Relaxed structures from a DFT study of randomly placed Ni vacancies in NiSi2 (Fm-3m); 12.1 per 100 lattice sites, or 36% of the Ni sites

They can include metastable forms, forms that only their symmetry keeps from distorting, and reference structures, such as a clean host or a free molecule. Many lattices were held, and may come from another functional. Learned potentials proposed many of the starting structures, and made any amorphous part.

A periodic cell (44 Ni and 138 Si atoms), relaxed in PBEsol with the lattice free:
182
Lattice="5.2692 -7.8805 7.9118 -10.5446 -7.9211 -2.6736 7.8905 -7.9317 -10.5916" pbc="T T T"
Si -1.3 -14.41 -11.947
Ni -0.054 -15.846 -10.629
Ni 2.647 -13.177 -10.603
Ni 5.258 -10.528 -10.601
Si -4.063 -14.419 -9.373
Si -1.391 -17.191 -9.282
Si 1.26 -14.502 -9.28
Si -1.386 -14.446 -9.349
Si 6.482 -11.969 -9.259
Si -1.467 -11.881 -9.316
Si 1.245 -17.168 -9.246
Si 4.002 -14.472 -9.218
Si -3.864 -11.989 -9.173
Si 1.372 -11.788 -9.207
Si 3.938 -11.839 -9.186
Si 3.92 -9.242 -9.157
Si 6.487 -9.154 -9.176
Ni -2.758 -15.781 -8.043
Ni 7.85 -10.624 -7.959
Ni -0.088 -18.561 -7.894
Ni 2.573 -15.797 -7.895
Ni -0.057 -13.129 -7.914
Si 6.707 -14.421 -6.764
Si -3.858 -11.954 -6.773
Si 3.847 -11.984 -6.784
Si 3.873 -9.133 -6.764
Si 3.927 -14.354 -6.657
Si 9.192 -12.016 -6.659
Si 1.471 -11.844 -6.661
Si -1.341 -9.359 -6.698
Si -3.864 -9.28 -6.733
Si 6.454 -9.174 -6.718
Si 4.082 -6.641 -6.653
Si 1.326 -19.929 -6.645
Si -1.453 -17.186 -6.58
Si 1.244 -17.161 -6.577
Si 3.957 -17.164 -6.628
Si -1.43 -14.481 -6.599
Si -3.96 -14.37 -6.599
Si 6.597 -12.017 -6.599
Si -1.482 -11.838 -6.609
Si 1.405 -9.277 -6.638
Si 1.309 -14.44 -6.521
Ni -5.237 -10.652 -5.457
Ni 5.116 -10.618 -5.453
Ni 5.322 -15.707 -5.423
Ni -2.56 -7.879 -5.365
Ni 2.506 -23.581 -5.32
Ni 2.653 -18.54 -5.295
Ni 0.056 -10.629 -5.289
Ni -0.137 -15.803 -5.204
Ni 2.617 -7.771 -5.198
Si 1.255 -19.931 -4.072
Si 6.483 -19.84 -4.11
Si 9.274 -17.051 -4.125
Si 3.931 -14.392 -4.09
Si 6.681 -14.393 -4.063
Si 9.278 -14.38 -4.085
Si 11.722 -14.433 -4.11
Si -6.637 -11.953 -4.093
Si -3.878 -11.963 -4.101
Si -1.347 -12.028 -4.053
Si -3.948 -9.244 -4.065
Si 3.958 -19.916 -3.983
Si 1.304 -17.161 -3.955
Si 3.967 -17.066 -4.042
Si 6.595 -17.089 -4.012
Si -3.793 -14.521 -4.021
Si 1.323 -14.377 -4.047
Si 1.341 -11.996 -3.975
Si 3.8 -11.883 -4.047
Si 6.699 -11.793 -4.043
Si -6.556 -9.285 -4.037
Si 6.603 -9.35 -3.975
Si -3.913 -6.577 -4.025
Si -1.152 -6.623 -4.002
Si 3.818 -4.069 -4.023
Si 1.351 -3.968 -3.975
Si -1.422 -17.227 -3.913
Si -1.413 -14.412 -3.869
Si 9.081 -11.949 -3.887
Si 3.923 -9.256 -3.938
Si -1.212 -9.141 -3.94
Si 1.252 -9.12 -3.866
Si 1.229 -6.478 -3.89
Si 4.071 -6.471 -3.948
Ni 5.229 -18.45 -2.693
Ni 7.988 -15.767 -2.684
Ni 2.643 -15.697 -2.706
Ni -5.269 -13.251 -2.728
Ni 5.295 -13.085 -2.703
Ni -7.935 -10.607 -2.714
Ni -2.589 -10.542 -2.705
Ni -5.264 -7.89 -2.688
Ni -2.506 -5.265 -2.702
Ni 0.058 -18.601 -2.605
Ni 5.38 -7.977 -2.6
Ni 2.526 -10.586 -2.518
Si -1.294 -14.509 -1.508
Si 9.253 -11.8 -1.512
Si 1.306 -6.599 -1.512
Si 3.885 -6.56 -1.454
Si 1.313 -3.995 -1.488
Si -1.457 -17.165 -1.392
Si -3.915 -14.617 -1.42
Si 6.601 -14.473 -1.376
Si 9.389 -14.492 -1.373
Si 1.313 -14.359 -1.361
Si -3.975 -11.869 -1.399
Si -1.204 -11.863 -1.386
Si 6.657 -11.765 -1.395
Si -9.291 -9.252 -1.39
Si -6.619 -9.241 -1.376
Si -1.218 -9.222 -1.382
Si -1.235 -6.695 -1.397
Si -6.646 -6.543 -1.392
Si -3.921 -3.936 -1.378
Si -1.209 -3.871 -1.354
Si 1.184 -1.39 -1.363
Si 1.421 -17.212 -1.34
Si 3.868 -17.172 -1.314
Si 6.667 -17.169 -1.344
Si 3.925 -14.399 -1.29
Si -6.669 -11.974 -1.319
Si 1.177 -11.966 -1.281
Si -3.969 -9.273 -1.328
Si 6.722 -9.293 -1.296
Si 1.152 -9.208 -1.294
Si 3.978 -9.248 -1.271
Si -3.888 -6.58 -1.338
Si 11.783 -14.411 -1.177
Si 3.933 -11.893 -1.223
Ni -0.013 -15.836 -0.127
Ni 5.28 -15.835 -0.05
Ni -2.608 -13.2 -0.116
Ni 8.016 -13.153 -0.083
Ni 2.571 -7.845 -0.072
Ni -5.359 -10.613 -0.004
Ni -2.577 -7.978 0.033
Ni 0.045 -5.323 0.015
Ni 5.356 -10.56 0.103
Si 1.338 -11.854 1.108
Si -1.407 -17.186 1.175
Si 1.398 -14.444 1.156
Si -1.26 -11.766 1.157
Si -1.33 -14.543 1.261
Si 6.534 -14.376 1.32
Si 4.018 -14.339 1.269
Si -6.636 -12.02 1.32
Si -4.042 -11.979 1.331
Si 3.914 -11.967 1.302
Si -4.008 -9.249 1.327
Si 1.178 -9.202 1.251
Si 3.939 -9.169 1.3
Si -4.038 -14.407 1.358
Si 6.649 -11.905 1.448
Si -1.205 -9.282 1.363
Si 6.675 -9.14 1.365
Si -1.374 -6.545 1.428
Si 3.847 -6.524 1.374
Si 1.381 -4.038 1.401
Si 9.146 -11.797 1.488
Si 1.307 -6.633 1.498
Ni 0.013 -13.179 2.523
Ni -2.691 -15.834 2.612
Ni -2.693 -10.653 2.627
Ni 2.545 -10.502 2.556
Ni 5.18 -7.835 2.747
Si -1.263 -9.146 3.81
Si -3.947 -14.397 3.945
Si -1.398 -14.422 3.948
Si -4.025 -12.006 3.904
Si 1.316 -11.857 3.907
Si 4.111 -11.782 3.862
Si 6.587 -9.385 3.906
Si 1.289 -6.606 3.946
Si -1.373 -11.957 3.979
Si 1.347 -9.067 3.963
Si 3.926 -9.286 4.066
Si 3.81 -6.52 4.07
Ni -0.039 -10.523 5.211
Si 3.983 -9.211 6.469

A periodic cell (44 Ni and 138 Si atoms), relaxed in PBEsol with the lattice free:
182
Lattice="7.9067 7.8961 -5.2555 -10.5761 7.9128 -2.6536 0.0249 7.9343 13.2334" pbc="T T T"
Si -3.978 14.481 -6.607
Si -1.215 14.555 -6.528
Ni -2.611 13.201 -5.25
Si -1.222 9.211 -3.973
Si -1.276 11.76 -4.021
Si 1.227 11.763 -3.997
Si -6.688 11.99 -4.042
Si 1.237 14.605 -4.002
Si 3.846 6.525 -3.857
Si -4.091 9.144 -3.874
Si 1.167 9.213 -3.899
Si 3.991 9.225 -3.947
Si 6.64 9.242 -3.888
Si -4.001 11.872 -3.934
Si 4.034 11.924 -3.856
Si -3.881 14.593 -3.852
Si -1.372 14.657 -3.939
Ni -8.023 10.586 -2.751
Ni -0.077 13.225 -2.656
Ni -10.517 7.929 -2.65
Ni 5.282 7.869 -2.586
Ni -2.657 10.472 -2.627
Ni 2.638 10.515 -2.573
Ni -5.332 13.259 -2.627
Si -4.037 3.913 -1.379
Si 1.231 4.044 -1.44
Si -4.036 6.652 -1.383
Si -1.243 9.12 -1.376
Si -6.642 9.162 -1.382
Si 4.087 11.869 -1.351
Si -1.431 14.614 -1.361
Si -3.949 17.098 -1.404
Si -1.332 17.162 -1.446
Si -1.165 3.973 -1.332
Si -1.211 6.577 -1.276
Si 1.291 6.565 -1.272
Si 3.766 6.603 -1.303
Si -6.582 6.754 -1.333
Si 1.275 9.03 -1.317
Si -4.093 9.18 -1.338
Si -6.74 11.943 -1.255
Si -4.031 11.855 -1.3
Si -1.354 11.854 -1.297
Si 1.29 11.884 -1.306
Si 1.311 14.461 -1.266
Si -3.947 14.613 -1.347
Si -9.195 9.221 -1.204
Si 3.978 9.207 -1.176
Si 6.534 9.231 -1.145
Ni -5.441 15.898 -0.071
Ni -2.56 2.701 -0.005
Ni -5.321 5.289 0.028
Ni -2.665 7.908 0.019
Ni 0.006 10.525 0.041
Ni 2.699 13.124 0.044
Ni -2.691 13.217 -0.008
Ni -0.012 15.886 0.031
Ni -2.682 18.416 -0.01
Ni -5.432 10.564 0.063
Si 1.397 6.488 1.187
Si 3.846 9.305 1.213
Si 6.65 11.901 1.204
Si -1.235 4.067 1.313
Si 1.285 4.053 1.345
Si 1.455 9.2 1.331
Si -1.351 11.882 1.333
Si -6.617 14.35 1.331
Si 1.328 14.498 1.341
Si 1.306 17.284 1.333
Si -3.916 6.533 1.422
Si -1.407 6.456 1.36
Si 3.767 6.52 1.417
Si -9.173 9.138 1.392
Si -6.752 9.179 1.372
Si -1.354 9.233 1.388
Si -3.972 9.274 1.362
Si 3.954 11.694 1.381
Si 1.412 11.764 1.447
Si -4.058 11.946 1.424
Si -9.082 11.962 1.394
Si -4.12 14.462 1.381
Si -1.366 14.523 1.363
Si 3.977 14.519 1.372
Si -4.091 17.191 1.406
Si -1.258 19.704 1.363
Si -6.692 11.951 1.47
Si -1.306 17.19 1.455
Ni 0.075 7.793 2.591
Ni -2.594 21.148 2.622
Ni -5.252 7.917 2.734
Ni 5.284 13.103 2.674
Ni 0.013 13.162 2.68
Ni -2.784 15.791 2.745
Ni 2.609 15.927 2.659
Ni -2.676 10.638 2.789
Ni 0.02 2.708 2.869
Si -9.289 11.881 3.817
Si -1.26 6.427 3.937
Si -3.833 6.533 3.919
Si 1.335 9.322 3.936
Si 3.912 11.722 3.924
Si -6.445 11.786 3.888
Si -1.256 17.209 3.898
Si -4.042 19.745 3.887
Si -1.225 19.76 3.892
Si 1.318 6.425 4.026
Si -1.181 9.287 4.021
Si -6.6 9.393 3.958
Si 1.281 11.709 3.99
Si 1.331 14.523 3.991
Si 3.974 14.527 3.977
Si -6.443 14.597 4.01
Si -6.486 17.146 3.978
Si -4.107 17.178 4.022
Si 1.348 17.3 4.015
Si -1.446 4.041 4.067
Si -3.984 9.261 4.095
Si 3.983 9.371 4.054
Si 6.538 11.785 4.089
Si -1.268 11.879 4.143
Si -4.039 12.011 4.08
Si -4.053 14.414 4.088
Si -1.39 14.456 4.076
Ni -7.867 13.137 5.176
Ni -2.474 7.84 5.302
Ni 2.659 7.912 5.282
Ni 2.659 13.096 5.26
Ni 0.033 15.905 5.301
Ni 5.315 15.892 5.308
Ni -2.648 18.506 5.261
Ni 0.115 21.065 5.326
Si -3.98 9.291 6.502
Si -3.921 11.916 6.502
Si -1.286 11.903 6.512
Si -3.902 14.523 6.489
Si -4.035 17.086 6.539
Si 1.238 6.596 6.607
Si -1.163 9.214 6.618
Si 1.199 9.222 6.56
Si 1.261 11.745 6.568
Si 3.998 11.747 6.58
Si -6.598 11.767 6.608
Si -1.367 14.448 6.583
Si 1.34 14.493 6.622
Si 3.946 14.52 6.627
Si -9.149 14.627 6.567
Si -6.643 14.644 6.605
Si -6.56 17.018 6.636
Si 3.926 17.237 6.616
Si 1.329 17.285 6.642
Si 1.399 19.656 6.633
Si -3.949 19.8 6.646
Si -1.135 6.564 6.681
Si 6.627 14.519 6.661
Si -1.246 17.263 6.709
Si -1.249 19.746 6.679
Ni -2.583 10.551 7.847
Ni -5.282 13.251 7.889
Ni -2.63 15.865 7.937
Ni 2.585 10.412 8.029
Ni 0.033 13.158 7.961
Ni 5.238 13.176 7.966
Ni 2.601 15.885 7.968
Ni -5.304 18.457 7.969
Si -1.244 6.677 9.153
Si -1.179 9.279 9.23
Si -6.588 11.778 9.171
Si -9.11 14.58 9.197
Si 1.209 9.105 9.324
Si -4.015 9.367 9.338
Si -3.98 11.847 9.281
Si -1.252 11.796 9.343
Si 3.866 11.916 9.337
Si -4.005 14.589 9.342
Si -1.241 14.587 9.34
Si -6.564 14.66 9.261
Si -6.621 17.055 9.269
Si 1.373 11.901 9.387
Si 1.324 14.512 9.443
Ni -2.62 13.197 10.603
Si 1.317 9.27 11.718
Si -1.193 9.347 11.847

A periodic cell (44 Ni and 138 Si atoms), relaxed in PBEsol with the lattice free:
182
Lattice="-2.63 -13.2505 -0.0086 -10.5405 2.6491 -7.9213 5.2781 -2.6624 -13.2171" pbc="T T T"
Si -6.599 -12.09 -19.822
Si -6.602 -9.284 -19.78
Si -6.591 -6.574 -19.811
Si -6.576 -3.902 -19.81
Si -3.96 -1.242 -19.841
Ni -5.225 -7.867 -18.495
Ni -7.938 -10.741 -18.444
Ni -5.321 -2.495 -18.404
Si -4.045 -12.003 -17.258
Si -1.391 -6.674 -17.324
Si -1.278 -4.013 -17.331
Si -1.331 -1.363 -17.319
Si -6.531 -12.076 -17.189
Si -6.574 -9.271 -17.194
Si -3.961 -9.301 -17.16
Si -3.871 -6.507 -17.171
Si -3.984 -4.129 -17.194
Si -6.501 -6.518 -17.094
Si -3.901 -1.19 -17.142
Si -9.295 -12.039 -17.039
Si -6.52 -3.973 -17.049
Si -6.681 -1.227 -17.021
Ni 0.095 -5.434 -16.048
Ni -2.664 -13.286 -15.897
Ni -2.588 -2.74 -15.926
Ni -5.312 -10.647 -15.829
Ni 0.015 -10.513 -15.821
Ni -2.687 -7.963 -15.777
Ni -7.852 -7.95 -15.823
Si -6.623 -3.992 -14.686
Si -4.019 -1.288 -14.664
Si -6.779 -11.936 -14.556
Si -9.182 -9.457 -14.582
Si 1.343 -6.733 -14.559
Si -6.425 -6.578 -14.587
Si -4.025 -4.05 -14.608
Si -6.672 -1.221 -14.594
Si -1.395 -14.689 -14.514
Si -9.22 -11.955 -14.545
Si 1.307 -11.98 -14.532
Si -3.875 -11.859 -14.488
Si -1.386 -11.867 -14.495
Si 1.366 -9.127 -14.537
Si -9.204 -6.661 -14.464
Si -1.195 -6.701 -14.482
Si -4.056 -6.576 -14.542
Si -1.206 -3.981 -14.533
Si 1.229 -3.94 -14.55
Si -1.285 -1.437 -14.486
Si -6.573 -9.274 -14.387
Si -3.969 -9.325 -14.428
Si -1.315 -9.25 -14.396
Ni -5.286 -13.264 -13.277
Ni -5.371 -2.641 -13.302
Ni -0.059 -13.346 -13.212
Ni 2.609 -10.581 -13.2
Ni -2.594 -5.277 -13.217
Ni -7.785 -5.34 -13.137
Ni 2.499 -5.239 -13.14
Si -6.699 -11.884 -12.024
Si -3.938 -11.864 -11.993
Si -9.301 -11.843 -11.996
Si -1.401 -11.842 -11.982
Si -3.917 -9.28 -12.023
Si -1.344 -9.323 -12.017
Si -6.698 -9.132 -11.983
Si -4.078 -6.628 -11.952
Si 4.008 -3.865 -11.978
Si -1.278 -1.437 -12.016
Si 1.304 -14.712 -11.903
Si 1.302 -11.986 -11.878
Si 1.254 -9.169 -11.944
Si 1.191 -6.699 -11.92
Si -1.168 -6.587 -11.911
Si -4.057 -4.055 -11.871
Si -1.171 -4.027 -11.868
Si -6.723 -1.405 -11.872
Si -9.076 -1.271 -11.909
Si -3.959 -1.342 -11.929
Si -9.085 -9.387 -11.771
Si -9.137 -6.748 -11.821
Si -6.477 -6.72 -11.782
Si -9.121 -3.903 -11.808
Si 1.315 -1.504 -11.842
Si -6.581 -3.936 -11.711
Si 1.219 -3.893 -11.748
Ni -2.67 -13.259 -10.656
Ni -5.338 -10.55 -10.676
Ni -2.581 -7.902 -10.654
Ni -0.001 -10.598 -10.58
Ni -10.489 -5.31 -10.557
Ni -2.631 -2.712 -10.619
Ni -5.365 -0.028 -10.628
Ni 2.638 -7.869 -10.504
Si -9.336 -11.881 -9.358
Si -9.23 -9.261 -9.394
Si -6.59 -6.637 -9.391
Si -6.604 -11.963 -9.282
Si -4.016 -11.945 -9.281
Si -3.932 -9.276 -9.295
Si -6.683 -9.179 -9.318
Si -3.986 -6.512 -9.348
Si -1.272 -6.539 -9.279
Si 1.277 -6.478 -9.254
Si 1.452 -4.107 -9.343
Si -4.067 -3.969 -9.251
Si -1.209 -4.018 -9.283
Si -9.149 -3.889 -9.291
Si -6.465 -3.854 -9.328
Si -9.113 -1.372 -9.345
Si -1.31 -1.367 -9.251
Si 1.479 -1.243 -9.307
Si -1.246 -12.03 -9.209
Si 1.27 -11.993 -9.164
Si -11.85 -9.441 -9.248
Si 1.343 -9.28 -9.229
Si -1.306 -9.249 -9.238
Si -9.123 -6.687 -9.25
Si -6.609 -1.453 -9.249
Si -4.017 -1.4 -9.225
Si -9.175 1.397 -9.165
Ni -7.948 -10.595 -7.974
Ni -5.252 -7.924 -7.977
Ni 0.207 -2.666 -7.98
Ni -10.568 -2.587 -7.991
Ni -2.611 -10.649 -7.926
Ni -10.56 -8.013 -7.908
Ni 0.03 -7.903 -7.878
Ni -7.762 -5.198 -7.949
Ni -2.672 -5.216 -7.876
Ni -7.844 -0.069 -7.791
Ni -2.668 -0.096 -7.839
Si -6.595 -9.276 -6.66
Si -1.315 -12.091 -6.637
Si -6.686 -12.011 -6.567
Si -3.963 -9.281 -6.631
Si -1.282 -9.305 -6.563
Si -9.199 -6.587 -6.634
Si -1.317 -6.593 -6.568
Si 1.411 -6.54 -6.612
Si 1.452 -4.004 -6.568
Si -9.142 -3.866 -6.588
Si -1.328 -3.854 -6.554
Si -4.06 -1.425 -6.55
Si -3.875 -12.014 -6.547
Si -9.309 -9.386 -6.51
Si -6.491 -6.551 -6.534
Si -4.003 -6.56 -6.539
Si -6.481 -3.897 -6.506
Si -4.007 -3.861 -6.534
Si -6.481 -1.452 -6.539
Si -9.212 -1.37 -6.472
Si -1.206 -1.367 -6.522
Si 1.365 -1.243 -6.537
Si -6.541 1.306 -6.477
Ni -5.29 -10.639 -5.301
Ni -7.905 -7.95 -5.291
Ni 0.027 -10.785 -5.25
Ni -2.653 -7.951 -5.244
Ni 0.014 -5.252 -5.202
Si -3.858 -12.021 -4.061
Si -3.805 -4.094 -4.119
Si -1.361 -1.365 -4.116
Si -3.914 -1.301 -4.107
Si 1.406 -1.285 -4.118
Si -6.664 -12.027 -4.014
Si -1.269 -9.322 -3.957
Si -6.538 -6.521 -4.031
Si -1.337 -12.118 -3.933
Si -6.571 -9.261 -3.95
Si -3.973 -9.307 -3.928
Si -1.352 -6.574 -3.875
Si -3.915 -6.481 -3.937
Si -1.445 -3.945 -3.912
Ni 0.077 -2.547 -2.683
Ni -2.603 -0.01 -2.658
Ni -2.624 -10.67 -2.631
Si -1.368 -6.586 -1.379
Si -1.41 -3.953 -1.405
Si -1.318 -9.271 -1.307
Si -3.868 -12.022 -1.219
Si -1.262 -1.294 -1.233
